Relaxed structures from a DFT study of these cases:
- MoO2Cl2 adsorbed on a full inhibitor layer of trimethoxy(phenyl)silane (bound by SiPh(OMe)3 + H* → SiC8H11O2* + CH4O; 2.1 per nm²) on amorphous SiO2 with 4.1 OH per nm²
- the reaction O-H* + MoO2Cl2 → O-MoO2Cl* + HCl at a full inhibitor layer of trimethoxy(phenyl)silane (bound by SiPh(OMe)3 + H* → SiC8H11O2* + CH4O; 2.1 per nm²) on amorphous SiO2 with 4.1 OH per nm²
- the reaction O-[C8H11O2Si]* + MoO2Cl2 → O-MoOCl2(O[C8H11O2Si])* at a full inhibitor layer of trimethoxy(phenyl)silane (bound by SiPh(OMe)3 + H* → SiC8H11O2* + CH4O; 2.1 per nm²) on amorphous SiO2 with 4.1 OH per nm²
- MoO2Cl2 adsorbed on a full inhibitor layer of trimethoxy(phenyl)silane (bound by SiPh(OMe)3 + H* → SiC8H11O2* + CH4O; 2.1 per nm²), less one molecule per cell, on amorphous SiO2 with 4.1 OH per nm²
- the reaction O-H* + MoO2Cl2 → O-MoO2Cl* + HCl at a full inhibitor layer of trimethoxy(phenyl)silane (bound by SiPh(OMe)3 + H* → SiC8H11O2* + CH4O; 2.1 per nm²), less one molecule per cell, on amorphous SiO2 with 4.1 OH per nm²
- the reaction O-[C8H11O2Si]* + MoO2Cl2 → O-MoOCl2(O[C8H11O2Si])* at a full inhibitor layer of trimethoxy(phenyl)silane (bound by SiPh(OMe)3 + H* → SiC8H11O2* + CH4O; 2.1 per nm²), less one molecule per cell, on amorphous SiO2 with 4.1 OH per nm²

They can include metastable forms and reference structures, such as a clean host or a free molecule. Learned potentials proposed many of the starting structures, and made any amorphous part.

A slab (C16H32O64Si31), relaxed in r2SCAN+rVV10 with the first 34 atoms held:
143
Lattice="12.0481 0 0 -0.1842 12.0409 0 0 0 30" pbc="T T F"
H 6.495 8.504 6
H 1.397 2.37 6.221
H 5.891 4.253 6.189
H 11.44 11.547 6.235
O 0.269 11.591 6.618
O 0.771 2.226 6.933
O 8.161 3.645 7.092
H 10.633 4.226 7.212
Si 6.606 3.958 7.436
Si 6.571 8.685 7.449
Si 0.771 0.764 7.654
O 7.192 10.182 7.744
H 2.94 4.14 7.884
Si 9.444 3.98 8.027
O 5.941 2.668 8.148
O 7.549 7.546 8.092
O 5.076 8.57 8.086
O 2.237 0.405 8.21
O 6.488 5.182 8.481
O 9.145 0.083 8.704
O 11.695 0.874 8.784
O 9.067 5.368 8.81
O 3.884 10.753 8.875
O 9.703 2.679 8.951
Si 7.654 6.183 8.968
Si 7.948 10.878 9.001
Si 3.326 0.06 9.346
Si 10.2 1.178 9.301
Si 4.285 9.267 9.312
O 8.806 9.659 9.647
O 2.968 8.441 9.835
O 6.863 11.426 10.101
O 5.329 9.28 10.562
O 2.308 11.819 10.685
Si 3.011 4.293 9.324
O 3.033 5.889 9.451
O 4.472 1.161 9.659
Si 5.361 2.514 9.665
O 4.371 3.737 9.994
O 1.788 3.595 10.131
O 7.309 6.455 10.52
Si 2.858 7.018 10.559
O 6.521 2.629 10.801
O 10.335 1.099 10.901
O 1.405 6.786 11.238
Si 9.177 9.48 11.223
O 11.709 3.278 11.534
O 10.652 10.024 11.514
Si 1.274 3.309 11.641
O 4.132 7.032 11.577
O 9.002 7.968 11.737
Si 7.085 11.496 11.71
O 9.02 3.176 11.792
Si 10.434 2.363 11.921
Si 4.976 8.394 11.919
O 7.953 0.865 12.031
Si 7.587 2.434 12.008
Si 7.673 7.065 11.964
Si 1.989 0.286 12.129
O 8.14 10.35 12.113
O 1.942 1.924 12.203
O 0.305 11.812 12.339
O 6.404 7.934 12.523
O 1.679 4.573 12.611
Si 1.156 6.123 12.697
O 5.844 11.357 12.74
Si 11.42 10.598 12.813
O 3.993 9.26 12.863
O 8.015 5.919 13.031
O 11.683 6.159 13.259
O 0.257 9.346 13.322
O 2.719 11.61 13.265
O 10.739 1.81 13.394
O 7.035 2.744 13.505
H 4.62 5.43 13.46
O 1.933 7.162 13.691
O 10.396 11.229 13.92
Si 3.351 10.274 13.952
Si 1.145 8.45 14.341
H 7.912 10.281 14.413
Si 5.92 11.31 14.399
Si 10.296 0.704 14.485
H 3.315 4.852 14.52
C 4.374 5.089 14.467
Si 8.537 5.718 14.55
H 1.67 2.917 14.689
H 4.95 4.182 14.681
O 9.185 4.248 14.705
O 8.723 0.962 14.754
Si 7.37 1.848 14.849
Si 11.305 6.46 14.834
O 9.729 6.78 14.891
O 2.279 9.467 14.879
O 7.092 10.332 14.912
O 4.517 10.74 14.946
O 6.171 0.775 14.979
O 4.646 6.129 15.409
O 0.09 7.769 15.369
H 8.885 3.771 15.497
H 3.118 2.499 15.624
O 7.336 5.976 15.577
C 2.05 2.709 15.691
O 11.752 5.171 15.686
O 11.164 0.88 15.832
H 1.537 1.83 16.088
H 11.152 1.763 16.242
O 7.511 2.749 16.177
Si 5.941 6.073 16.38
H 6.857 3.406 16.513
O 1.875 3.84 16.548
H 4.106 8.38 16.56
Si 0.428 4.467 16.95
O 5.97 4.641 17.216
C 4.883 8.523 17.303
O 11.441 3.255 17.378
C 5.877 7.553 17.465
H 3.971 4.155 17.586
H 2.684 6.247 17.645
H 4.124 10.432 17.913
C 4.92 4.265 18.115
C 4.891 9.683 18.069
C 0.711 5.68 18.306
H 0.57 1.851 18.382
C 1.899 6.42 18.374
C 6.88 7.774 18.418
C 11.721 2.455 18.536
H 7.673 7.044 18.549
H 5.199 3.314 18.566
H 10.871 1.793 18.691
H 4.81 5.016 18.903
C 5.891 9.885 19.011
H 10.816 5.401 19.2
C 11.752 5.95 19.241
C 6.886 8.929 19.188
H 11.858 3.084 19.418
C 2.079 7.387 19.354
H 3.004 7.951 19.388
H 5.903 10.793 19.602
H 7.672 9.091 19.915
C 11.93 6.919 20.221
C 1.072 7.634 20.28
H 11.141 7.116 20.937
H 1.213 8.389 21.044

A slab (C16Cl2H32MoO66Si31), relaxed in r2SCAN+rVV10 with the first 34 atoms held:
148
Lattice="12.0481 0 0 -0.1842 12.0409 0 0 0 30" pbc="T T F"
H 6.495 8.504 6
H 1.397 2.37 6.221
H 5.891 4.253 6.189
H 11.44 11.547 6.235
O 0.269 11.591 6.618
O 0.771 2.226 6.933
O 8.161 3.645 7.092
H 10.633 4.226 7.212
Si 6.606 3.958 7.436
Si 6.571 8.685 7.449
Si 0.771 0.764 7.654
O 7.192 10.182 7.744
H 2.94 4.14 7.884
Si 9.444 3.98 8.027
O 5.941 2.668 8.148
O 7.549 7.546 8.092
O 5.076 8.57 8.086
O 2.237 0.405 8.21
O 6.488 5.182 8.481
O 9.145 0.083 8.704
O 11.695 0.874 8.784
O 9.067 5.368 8.81
O 3.884 10.753 8.875
O 9.703 2.679 8.951
Si 7.654 6.183 8.968
Si 7.948 10.878 9.001
Si 3.326 0.06 9.346
Si 10.2 1.178 9.301
Si 4.285 9.267 9.312
O 8.806 9.659 9.647
O 2.968 8.441 9.835
O 6.863 11.426 10.101
O 5.329 9.28 10.562
O 2.308 11.819 10.685
Si 3.023 4.295 9.326
O 3.057 5.891 9.449
O 4.472 1.158 9.656
Si 5.361 2.508 9.658
O 4.38 3.734 9.997
O 1.801 3.605 10.139
O 7.301 6.459 10.514
Si 2.865 7.017 10.557
O 6.54 2.604 10.768
O 10.349 1.102 10.901
O 1.406 6.775 11.222
Si 9.167 9.477 11.229
O 11.72 3.288 11.533
O 10.633 10.03 11.544
Si 1.286 3.314 11.649
O 4.127 7.039 11.589
O 8.998 7.963 11.741
Si 7.087 11.508 11.708
O 9.03 3.181 11.752
Si 10.444 2.374 11.913
Si 4.982 8.396 11.926
O 7.978 0.864 12.043
Si 7.603 2.434 11.974
Si 7.671 7.053 11.962
Si 1.984 0.281 12.132
O 8.113 10.336 12.114
O 1.942 1.921 12.205
O 0.299 11.81 12.356
O 6.409 7.926 12.527
O 1.69 4.58 12.622
Si 1.159 6.129 12.688
O 5.836 11.406 12.733
Si 11.383 10.626 12.847
O 4.026 9.27 12.888
O 8.013 5.885 13.002
O 11.685 6.158 13.248
O 2.716 11.602 13.263
O 10.732 1.845 13.398
O 7.018 2.782 13.444
O 0.193 9.375 13.408
H 4.817 5.439 13.714
O 1.921 7.192 13.668
O 10.333 11.288 13.913
Si 3.36 10.28 13.968
H 7.891 10.272 14.318
Si 1.132 8.458 14.362
Si 5.927 11.352 14.387
Si 10.278 0.761 14.511
Si 8.555 5.637 14.507
O 9.214 4.152 14.553
H 3.333 5.087 14.632
H 1.978 3 14.683
C 4.412 5.184 14.696
O 8.726 1.113 14.832
Si 7.351 1.967 14.825
Si 11.304 6.433 14.825
O 9.721 6.713 14.898
O 2.284 9.465 14.884
O 7.125 10.405 14.885
O 4.524 10.791 14.949
O 6.186 0.823 14.983
H 4.838 4.227 15.016
H 9.967 4.073 15.154
O 0.103 7.715 15.386
O 7.336 5.824 15.514
O 11.673 5.077 15.636
O 4.706 6.226 15.632
C 2.181 2.817 15.739
O 11.194 0.882 15.826
H 3.232 2.555 15.859
H 1.565 1.981 16.081
O 7.142 2.956 16.073
H 11.168 1.71 16.335
O 1.934 3.997 16.509
Si 6.097 6.196 16.465
H 5.451 1.076 16.716
Si 0.448 4.5 16.934
H 4.282 8.462 17.026
C 6.318 7.81 17.299
O 11.589 3.208 17.395
C 5.257 8.713 17.431
H 2.54 6.499 17.451
O 8.94 4.593 17.597
O 6.038 4.926 17.568
H 3.984 4.582 17.715
H 8.421 7.499 17.679
Mo 7.842 3.329 17.806
C 7.58 8.179 17.785
Cl 5.188 1.464 17.934
O 8.81 1.958 17.968
C 5.449 9.945 18.042
H 4.622 10.638 18.131
C 0.632 5.822 18.196
C 1.751 6.666 18.178
C 4.81 4.913 18.343
C 7.775 9.416 18.382
C 6.708 10.299 18.514
H 0.923 2.162 18.567
C 11.929 2.491 18.595
H 11.271 1.628 18.655
H 4.61 5.915 18.73
H 8.76 9.698 18.735
H 2.726 8.37 19.046
H 6.861 11.269 18.973
H 10.771 5.456 19.133
C 11.66 6.079 19.12
C 1.854 7.726 19.069
H 4.946 4.236 19.179
H 11.773 3.124 19.47
Cl 7.199 3.492 20.021
C 11.763 7.14 20.012
C 0.837 7.96 19.989
H 10.968 7.326 20.724
H 0.918 8.786 20.685

A slab (C16ClH31MoO66Si31), relaxed in r2SCAN+rVV10 with the first 34 atoms held:
146
Lattice="12.0481 0 0 -0.1842 12.0409 0 0 0 30" pbc="T T F"
H 6.495 8.504 6
H 1.397 2.37 6.221
H 5.891 4.253 6.189
H 11.44 11.547 6.235
O 0.269 11.591 6.618
O 0.771 2.226 6.933
O 8.161 3.645 7.092
H 10.633 4.226 7.212
Si 6.606 3.958 7.436
Si 6.571 8.685 7.449
Si 0.771 0.764 7.654
O 7.192 10.182 7.744
H 2.94 4.14 7.884
Si 9.444 3.98 8.027
O 5.941 2.668 8.148
O 7.549 7.546 8.092
O 5.076 8.57 8.086
O 2.237 0.405 8.21
O 6.488 5.182 8.481
O 9.145 0.083 8.704
O 11.695 0.874 8.784
O 9.067 5.368 8.81
O 3.884 10.753 8.875
O 9.703 2.679 8.951
Si 7.654 6.183 8.968
Si 7.948 10.878 9.001
Si 3.326 0.06 9.346
Si 10.2 1.178 9.301
Si 4.285 9.267 9.312
O 8.806 9.659 9.647
O 2.968 8.441 9.835
O 6.863 11.426 10.101
O 5.329 9.28 10.562
O 2.308 11.819 10.685
Si 3.019 4.296 9.325
O 3.052 5.892 9.443
O 4.471 1.159 9.656
Si 5.359 2.51 9.66
O 4.377 3.735 9.995
O 1.797 3.609 10.142
O 7.305 6.458 10.516
Si 2.866 7.016 10.554
O 6.531 2.611 10.78
O 10.334 1.095 10.903
O 1.407 6.777 11.219
Si 9.169 9.479 11.228
O 11.714 3.278 11.528
O 10.636 10.034 11.54
Si 1.28 3.314 11.65
O 4.131 7.031 11.581
O 8.995 7.967 11.746
Si 7.076 11.502 11.708
O 9.023 3.177 11.753
Si 10.435 2.368 11.912
Si 4.977 8.393 11.922
Si 7.592 2.443 11.99
Si 7.67 7.055 11.965
Si 1.984 0.284 12.131
O 7.942 0.866 12.072
O 8.123 10.346 12.112
O 1.945 1.925 12.205
O 0.295 11.824 12.35
O 6.405 7.927 12.528
O 1.672 4.582 12.626
Si 1.149 6.134 12.683
O 5.816 11.351 12.709
Si 11.382 10.637 12.842
O 3.997 9.252 12.875
O 8.011 5.886 13.008
O 11.669 6.176 13.232
O 2.71 11.598 13.262
O 10.719 1.851 13.401
O 0.199 9.387 13.396
O 7.035 2.816 13.467
O 1.908 7.192 13.671
H 4.872 5.54 13.757
O 10.338 11.296 13.914
Si 3.354 10.272 13.96
H 7.872 10.242 14.266
Si 1.126 8.466 14.356
Si 5.921 11.335 14.367
Si 10.274 0.766 14.518
Si 8.545 5.638 14.517
O 9.195 4.15 14.617
H 3.354 5.203 14.624
H 2.264 3.042 14.654
C 4.432 5.274 14.721
Si 7.329 1.938 14.822
Si 11.294 6.453 14.81
O 6.176 0.81 14.905
O 8.729 1.123 14.859
O 9.71 6.717 14.895
O 2.279 9.465 14.886
O 7.134 10.401 14.863
O 4.526 10.76 14.938
H 4.826 4.302 15.035
H 10.043 4.108 15.08
O 0.085 7.736 15.376
O 7.322 5.817 15.52
O 11.679 5.094 15.613
C 2.27 2.855 15.729
O 4.718 6.291 15.689
O 11.207 0.891 15.824
H 1.537 2.077 15.958
H 3.264 2.511 16.021
O 7.103 2.89 16.119
H 11.115 1.683 16.377
O 1.992 4.065 16.44
Si 6.121 6.232 16.505
Si 0.515 4.562 16.893
H 4.43 8.633 16.935
H 2.623 6.589 17.33
C 6.403 7.854 17.315
O 11.682 3.286 17.426
C 5.404 8.832 17.37
O 6.059 4.969 17.609
Mo 7.952 3.303 17.743
O 8.879 4.715 17.719
O 9.095 2.068 17.786
H 4.004 4.628 17.767
H 8.466 7.42 17.786
C 7.67 8.158 17.832
C 5.66 10.076 17.935
H 4.881 10.829 17.954
C 0.723 5.923 18.11
C 1.838 6.772 18.058
C 4.839 4.957 18.387
C 7.929 9.405 18.384
C 6.923 10.364 18.439
H 1.089 2.289 18.551
C 0.038 2.588 18.611
H 11.461 1.702 18.701
H 4.633 5.958 18.775
H 8.92 9.634 18.759
C 1.941 7.856 18.92
H 2.809 8.504 18.871
H 7.13 11.341 18.862
C 11.757 6.201 19.035
H 10.872 5.573 19.071
H 4.978 4.279 19.223
H 11.943 3.219 19.491
Cl 6.99 2.909 19.783
C 0.931 8.111 19.841
C 11.862 7.286 19.897
H 1.013 8.958 20.512
H 11.072 7.488 20.61

A slab (C16H32O64Si31), relaxed in r2SCAN+rVV10 with the first 34 atoms held:
143
Lattice="12.0481 0 0 -0.1842 12.0409 0 0 0 30" pbc="T T F"
H 6.495 8.504 6
H 1.397 2.37 6.221
H 5.891 4.253 6.189
H 11.44 11.547 6.235
O 0.269 11.591 6.618
O 0.771 2.226 6.933
O 8.161 3.645 7.092
H 10.633 4.226 7.212
Si 6.606 3.958 7.436
Si 6.571 8.685 7.449
Si 0.771 0.764 7.654
O 7.192 10.182 7.744
H 2.94 4.14 7.884
Si 9.444 3.98 8.027
O 5.941 2.668 8.148
O 7.549 7.546 8.092
O 5.076 8.57 8.086
O 2.237 0.405 8.21
O 6.488 5.182 8.481
O 9.145 0.083 8.704
O 11.695 0.874 8.784
O 9.067 5.368 8.81
O 3.884 10.753 8.875
O 9.703 2.679 8.951
Si 7.654 6.183 8.968
Si 7.948 10.878 9.001
Si 3.326 0.06 9.346
Si 10.2 1.178 9.301
Si 4.285 9.267 9.312
O 8.806 9.659 9.647
O 2.968 8.441 9.835
O 6.863 11.426 10.101
O 5.329 9.28 10.562
O 2.308 11.819 10.685
Si 3.017 4.296 9.325
O 3.029 5.891 9.453
O 4.47 1.162 9.658
Si 5.363 2.512 9.666
O 4.379 3.741 9.994
O 1.796 3.598 10.134
O 7.324 6.439 10.531
Si 2.855 7.02 10.563
O 6.526 2.616 10.801
O 10.337 1.096 10.903
O 1.399 6.787 11.243
Si 9.186 9.479 11.219
O 11.708 3.282 11.516
O 10.66 10.028 11.504
Si 1.273 3.315 11.641
O 4.13 7.031 11.576
O 9.005 7.968 11.742
Si 7.09 11.499 11.704
O 9.023 3.184 11.778
Si 10.436 2.37 11.91
Si 4.964 8.398 11.921
Si 7.594 2.434 12.011
Si 7.665 7.078 11.971
Si 2.003 0.29 12.136
O 7.959 0.862 12.053
O 8.148 10.351 12.106
O 1.939 1.929 12.201
O 0.323 11.806 12.365
O 6.406 7.965 12.512
O 1.656 4.58 12.616
Si 1.155 6.135 12.709
O 5.835 11.342 12.707
O 3.967 9.269 12.839
Si 11.4 10.614 12.817
H 5.27 5.175 13.148
O 7.976 5.971 13.099
O 11.685 6.168 13.3
O 2.757 11.64 13.267
O 10.729 1.857 13.402
O 0.195 9.347 13.364
O 7.069 2.774 13.503
O 1.926 7.195 13.682
H 3.656 4.866 13.82
Si 3.375 10.29 13.948
O 10.34 11.266 13.874
C 4.69 5.087 14.069
H 7.907 10.242 14.17
Si 1.155 8.482 14.343
Si 5.955 11.298 14.364
Si 10.294 0.733 14.488
H 2.768 2.786 14.529
H 5.092 4.267 14.669
Si 8.435 5.953 14.653
O 8.754 1.071 14.837
O 4.723 6.326 14.785
Si 11.28 6.547 14.844
O 7.199 10.374 14.811
O 6.196 0.757 14.935
Si 7.344 1.886 14.867
O 9.719 6.932 14.878
O 2.27 9.517 14.861
O 4.571 10.702 14.928
O 8.924 4.441 15.044
H 9.825 4.379 15.395
O 0.137 7.78 15.409
C 2.49 2.84 15.58
O 7.267 6.428 15.634
O 11.248 0.83 15.783
H 1.799 2.022 15.8
O 1.889 4.111 15.824
O 11.505 5.228 15.769
Si 5.686 6.491 16.073
H 11.367 1.704 16.195
H 3.391 2.745 16.19
O 7.154 2.774 16.197
H 7.701 3.57 16.169
Si 0.589 4.488 16.698
C 5.35 8.072 16.949
O 5.397 5.206 17.045
H 3.223 7.718 17.025
H 7.392 8.744 17.041
O 11.845 3.128 17.202
C 4.031 8.385 17.306
C 6.368 8.953 17.327
C 3.738 9.548 18.005
C 6.078 10.118 18.026
H 7.213 5.068 18.067
C 1.059 5.576 18.105
H 3.083 4.838 18.211
C 6.133 4.976 18.233
H 11.195 6.569 18.248
H 1.241 2.131 18.344
H 2.709 9.779 18.257
H 6.876 10.803 18.289
C 0.195 2.444 18.4
C 4.763 10.416 18.364
H 11.616 1.56 18.496
H 5.927 3.961 18.571
C 2.342 5.491 18.661
C 0.143 6.474 18.669
H 4.536 11.333 18.897
H 5.844 5.69 19.012
H 0.059 3.091 19.268
C 2.694 6.275 19.753
C 0.498 7.264 19.754
H 3.693 6.211 20.165
H 11.831 7.963 20.171
C 1.773 7.16 20.299
H 2.054 7.782 21.141

A slab (C16Cl2H32MoO66Si31), relaxed in r2SCAN+rVV10 with the first 34 atoms held:
148
Lattice="12.0481 0 0 -0.1842 12.0409 0 0 0 30" pbc="T T F"
H 6.495 8.504 6
H 1.397 2.37 6.221
H 5.891 4.253 6.189
H 11.44 11.547 6.236
O 0.269 11.591 6.618
O 0.771 2.226 6.933
O 8.161 3.645 7.092
H 10.633 4.226 7.212
Si 6.606 3.958 7.436
Si 6.571 8.685 7.449
Si 0.771 0.764 7.654
O 7.192 10.182 7.744
H 2.94 4.14 7.884
Si 9.444 3.98 8.027
O 5.941 2.668 8.148
O 7.549 7.546 8.092
O 5.076 8.57 8.086
O 2.237 0.405 8.21
O 6.488 5.182 8.481
O 9.145 0.083 8.704
O 11.695 0.874 8.784
O 9.067 5.368 8.81
O 3.884 10.753 8.875
O 9.703 2.679 8.951
Si 7.654 6.183 8.968
Si 7.948 10.878 9.001
Si 3.326 0.06 9.346
Si 10.2 1.178 9.301
Si 4.285 9.267 9.312
O 8.806 9.659 9.647
O 2.968 8.441 9.835
O 6.863 11.426 10.101
O 5.329 9.28 10.562
O 2.308 11.819 10.685
Si 3.018 4.293 9.326
O 3.026 5.888 9.467
O 4.47 1.161 9.655
Si 5.363 2.508 9.662
O 4.38 3.737 9.997
O 1.794 3.587 10.123
O 7.329 6.432 10.539
Si 2.85 7.023 10.569
O 6.542 2.602 10.775
O 10.357 1.11 10.902
Si 9.182 9.465 11.22
O 1.398 6.798 11.258
O 10.664 10 11.496
Si 1.292 3.322 11.641
O 11.724 3.304 11.553
O 4.122 7.038 11.591
O 9.002 7.955 11.746
Si 7.103 11.495 11.703
O 9.035 3.18 11.761
Si 10.451 2.377 11.921
Si 4.967 8.405 11.92
Si 7.609 2.428 11.983
Si 7.664 7.067 11.988
Si 1.978 0.288 12.126
O 7.98 0.856 12.053
O 8.143 10.336 12.102
O 1.938 1.926 12.198
O 0.298 11.804 12.356
O 6.396 7.951 12.519
O 1.735 4.587 12.596
Si 1.19 6.129 12.724
O 5.842 11.35 12.701
Si 11.383 10.603 12.812
O 3.99 9.271 12.868
O 7.949 5.98 13.14
O 2.724 11.632 13.254
O 10.745 1.836 13.404
O 11.746 6.097 13.353
O 0.199 9.357 13.379
O 7.049 2.774 13.457
H 4.159 4.381 13.526
H 5.633 5.349 13.731
O 1.951 7.206 13.693
O 10.279 11.251 13.831
Si 3.355 10.302 13.947
C 4.669 5.097 14.17
H 4.062 5.999 14.262
Si 1.148 8.482 14.364
H 7.935 10.276 14.427
Si 5.939 11.327 14.354
Si 10.308 0.714 14.487
H 0.861 2.886 14.521
O 9.183 4.256 14.63
Si 8.576 5.748 14.616
Si 7.377 1.925 14.83
O 6.236 0.783 14.91
O 8.784 1.105 14.888
Si 11.347 6.468 14.905
O 9.778 6.812 14.898
O 2.276 9.513 14.871
O 7.087 10.325 14.879
O 4.531 10.789 14.916
H 2.179 3.76 15.343
H 2.122 1.983 15.387
C 1.52 2.892 15.389
O 4.88 4.489 15.449
O 0.14 7.773 15.417
H 9.428 3.888 15.507
O 11.309 0.679 15.743
O 7.487 6.003 15.805
O 11.734 5.231 15.858
H 6.577 3.589 15.99
H 11.678 1.491 16.129
O 7.232 2.885 16.115
H 5.634 7.646 16.138
O 0.744 2.904 16.593
C 4.774 7.82 16.787
H 4.298 2.248 16.88
Si 4.491 5.055 16.928
O 10.25 3.395 16.951
Si 11.737 4.09 17.003
C 3.887 6.777 17.102
H 5.313 9.865 17.094
C 4.582 9.095 17.296
Cl 8.381 8.283 17.384
O 3.511 4.016 17.682
O 5.976 5.033 17.683
Mo 7.419 6.206 17.714
C 3.803 2.62 17.782
H 10.171 1.561 17.928
H 2.858 2.094 17.908
H 8.668 2.516 17.903
C 2.762 7.072 17.878
C 9.747 2.564 18.014
C 3.456 9.37 18.061
H 2.081 6.28 18.162
O 8.694 5.304 18.273
H 10.985 6.603 18.298
C 2.532 8.368 18.326
H 3.3 10.369 18.451
H 4.448 2.437 18.643
C 0.066 4.793 18.658
H 1.647 8.579 18.914
H 10 2.999 18.982
C 11.595 6.049 19.004
H 1.289 3.157 19.337
C 0.864 4.121 19.591
Cl 6.573 7.07 19.689
C 11.865 6.612 20.244
H 11.452 7.582 20.496
C 1.141 4.687 20.828
C 0.618 5.933 21.155
H 1.771 4.161 21.535
H 0.837 6.376 22.119
